Relaxed surfaces of Pt3GaAg5 (P-3m1)

Miller indices refer to the conventional cell with roughly a = 5.7 Å, c = 11.0 Å. A slab's termination, or an adsorbate's site, needn't be the most stable one. Unless it was free, the lattice is the bulk crystal's, which may come from another functional.

A (0001) slab (10 Ag, 2 Ga and 6 Pt atoms), relaxed in RPBE:
18
Lattice="5.7949 0 0 -2.8975 5.0186 0 0 0 23.0854" pbc="T T F"
Ag 0 1.664 7.194
Ag 2.897 1.673 7.178
Ag -1.456 4.187 7.194
Ag 1.456 4.187 7.194
Pt 2.897 0.001 9.611
Pt 1.45 2.509 9.611
Pt 4.345 2.509 9.611
Ag 0 0 9.771
Ga 2.897 1.673 11.544
Ga 0 3.346 11.542
Ag 0 0 13.315
Pt -1.448 2.51 13.475
Pt 1.448 2.51 13.475
Pt 0 5.017 13.475
Ag 1.441 0.832 15.892
Ag 4.354 0.832 15.892
Ag 0 3.346 15.907
Ag 2.897 3.355 15.892

A (0001) slab with O added as an adsorbate (10 Ag, 2 Ga, 1 O and 6 Pt atoms), relaxed in RPBE with the first 10 atoms held:
19
Lattice="5.7949 0 0 -2.8975 5.0186 0 0 0 23.0854" pbc="T T F"
Ag 0 1.664 5.944
Ag 2.897 1.673 5.928
Ag -1.456 4.187 5.944
Ag 1.456 4.187 5.944
Pt 2.897 0.001 8.361
Pt 1.45 2.509 8.361
Pt 4.345 2.509 8.361
Ag 0 0 8.521
Ga 2.897 1.673 10.294
Ga 0 3.346 10.292
Ag 2.897 4.991 12.031
Pt 1.431 2.474 12.195
Pt 4.364 2.474 12.195
Pt 0 5.007 12.304
Ag 2.897 3.353 14.496
Ag 1.489 0.801 14.661
Ag 4.306 0.801 14.661
Ag 0 3.374 14.67
O 0 1.647 15.948

A (0001) slab with O added as an adsorbate (10 Ag, 2 Ga, 1 O and 6 Pt atoms), relaxed in RPBE with the first 10 atoms held:
19
Lattice="5.7949 0 0 -2.8975 5.0186 0 0 0 23.0854" pbc="T T F"
Ag 0 1.664 5.944
Ag 2.897 1.673 5.928
Ag -1.456 4.187 5.944
Ag 1.456 4.187 5.944
Pt 2.897 0.001 8.361
Pt 1.45 2.509 8.361
Pt 4.345 2.509 8.361
Ag 0 0 8.521
Ga 2.897 1.673 10.294
Ga 0 3.346 10.292
Ag 0.001 0 12.024
Pt 2.898 0.008 12.219
Pt 1.455 2.506 12.219
Pt 4.34 2.505 12.219
Ag 1.477 0.852 14.649
Ag 4.32 0.851 14.648
Ag 0.001 3.345 14.583
Ag 2.898 3.313 14.649
O -2.896 5.018 15.976

A (0001) slab with OH added as an adsorbate (10 Ag, 2 Ga, 1 H, 1 O and 6 Pt atoms), relaxed in RPBE with the first 10 atoms held:
20
Lattice="5.7949 0 0 -2.8975 5.0186 0 0 0 23.0854" pbc="T T F"
Ag 0 1.664 5.944
Ag 2.897 1.673 5.928
Ag -1.456 4.187 5.944
Ag 1.456 4.187 5.944
Pt 2.897 0.001 8.361
Pt 1.45 2.509 8.361
Pt 4.345 2.509 8.361
Ag 0 0 8.521
Ga 2.897 1.673 10.294
Ga 0 3.346 10.292
Ag 0 0.001 12.062
Pt 2.897 0.002 12.223
Pt 1.45 2.509 12.224
Pt 4.345 2.509 12.224
Ag 1.481 0.857 14.615
Ag 4.314 0.857 14.615
Ag 0 3.347 14.579
Ag 2.897 3.311 14.616
O 0 0.003 16.195
H 0 0.007 17.165

A (0001) slab with OH added as an adsorbate (10 Ag, 2 Ga, 1 H, 1 O and 6 Pt atoms), relaxed in RPBE with the first 10 atoms held:
20
Lattice="5.7949 0 0 -2.8975 5.0186 0 0 0 23.0854" pbc="T T F"
Ag 0 1.664 5.944
Ag 2.897 1.673 5.928
Ag -1.456 4.187 5.944
Ag 1.456 4.187 5.944
Pt 2.897 0.001 8.361
Pt 1.45 2.509 8.361
Pt 4.345 2.509 8.361
Ag 0 0 8.521
Ga 2.897 1.673 10.294
Ga 0 3.346 10.292
Ag 0 0.013 12.025
Pt -1.441 2.514 12.209
Pt 1.442 2.514 12.209
Pt 0 5.018 12.271
Ag 2.898 3.345 14.509
Ag 1.486 0.798 14.618
Ag 4.31 0.797 14.618
Ag 0.001 3.375 14.667
O 0.001 1.49 16.216
H 0.004 1.091 17.101

A (0001) slab with OH added as an adsorbate (10 Ag, 2 Ga, 1 H, 1 O and 6 Pt atoms), relaxed in RPBE with the first 10 atoms held:
20
Lattice="5.7949 0 0 -2.8975 5.0186 0 0 0 23.0854" pbc="T T F"
Ag 0 1.664 5.944
Ag 2.897 1.673 5.928
Ag -1.456 4.187 5.944
Ag 1.456 4.187 5.944
Pt 2.897 0.001 8.361
Pt 1.45 2.509 8.361
Pt 4.345 2.509 8.361
Ag 0 0 8.521
Ga 2.897 1.673 10.294
Ga 0 3.346 10.292
Ag 5.762 0.019 12.092
Pt 2.852 0.003 12.231
Pt 1.436 2.517 12.214
Pt 4.32 2.547 12.231
Ag 4.37 0.823 14.537
Ag 1.474 0.788 14.645
Ag 2.952 3.348 14.645
Ag -0.025 3.36 14.652
O 1.439 2.515 16.235
H 1.373 2.553 17.203
